Relaxed point defects in Zr2GaC (P63/mmc)

Each is one defect in a periodic cell, named by the atoms that it adds and removes. Nearby atoms may have rearranged, and its site needn't be the most stable one. Unless it was free, the lattice is the bulk crystal's, which may come from another functional.

Br in place of one C atom (BrC17Ga18Zr36), relaxed in r2SCAN:
72
Lattice="-9.997 0 0 4.9985 -8.6577 0 0 0 14.1505" pbc="T T T"
C -3.332 -5.772 0
C 3.332 -5.772 0
C -4.998 -2.886 0.022
C -1.666 -2.886 0
C 1.666 -2.886 0
C -6.665 0 0
C -3.332 0 0
Br 0 0 0
Zr 0 -7.694 1.258
Zr -4.998 -4.795 1.273
Zr -1.665 -4.81 1.258
Zr 1.665 -4.81 1.258
Zr -6.652 -1.931 1.273
Zr -3.345 -1.931 1.273
Zr -3.159 -7.596 1.394
Zr 3.159 -7.596 1.394
Zr 0 -2.124 1.394
Ga -6.66 -3.845 3.535
Ga -3.337 -3.845 3.535
Ga -4.998 -0.968 3.535
Ga -4.998 -6.723 3.55
Ga -1.569 -6.677 3.577
Ga 1.569 -6.677 3.577
Ga 0 -3.96 3.577
Ga -8.321 -0.967 3.55
Ga -1.676 -0.967 3.55
Zr -3.331 -7.695 5.801
Zr 0 -7.697 5.826
Zr 3.331 -7.695 5.801
Zr -4.998 -4.812 5.809
Zr -1.667 -4.809 5.826
Zr 1.667 -4.809 5.826
Zr -6.666 -1.923 5.809
Zr -3.331 -1.923 5.809
Zr 0 -1.926 5.801
C -3.335 -5.777 7.075
C 0 -5.772 7.088
C 3.335 -5.777 7.075
C -4.998 -2.886 7.062
C -1.663 -2.881 7.075
C 1.663 -2.881 7.075
C -6.671 0 7.075
C -3.326 0 7.075
C 0 0 7.075
Zr -4.998 -6.732 8.35
Zr -1.668 -6.735 8.341
Zr 1.668 -6.735 8.341
Zr -6.666 -3.849 8.325
Zr -3.331 -3.849 8.325
Zr 0 -3.846 8.341
Zr -8.329 -0.963 8.35
Zr -4.998 -0.96 8.325
Zr -1.668 -0.963 8.35
Ga -3.323 -7.69 10.6
Ga 0 -7.69 10.615
Ga 3.323 -7.69 10.6
Ga -1.661 -4.813 10.615
Ga 1.661 -4.813 10.615
Ga -4.998 -4.697 10.574
Ga -6.567 -1.98 10.574
Ga -3.43 -1.98 10.574
Ga 0 -1.935 10.6
Zr -4.998 -6.534 12.757
Zr -8.158 -1.062 12.757
Zr -1.839 -1.062 12.757
Zr -1.653 -6.726 12.877
Zr 1.653 -6.726 12.877
Zr 0 -3.863 12.877
Zr -6.664 -3.847 12.893
Zr -3.333 -3.847 12.893
Zr -4.998 -0.963 12.893
C 0 -5.772 14.128
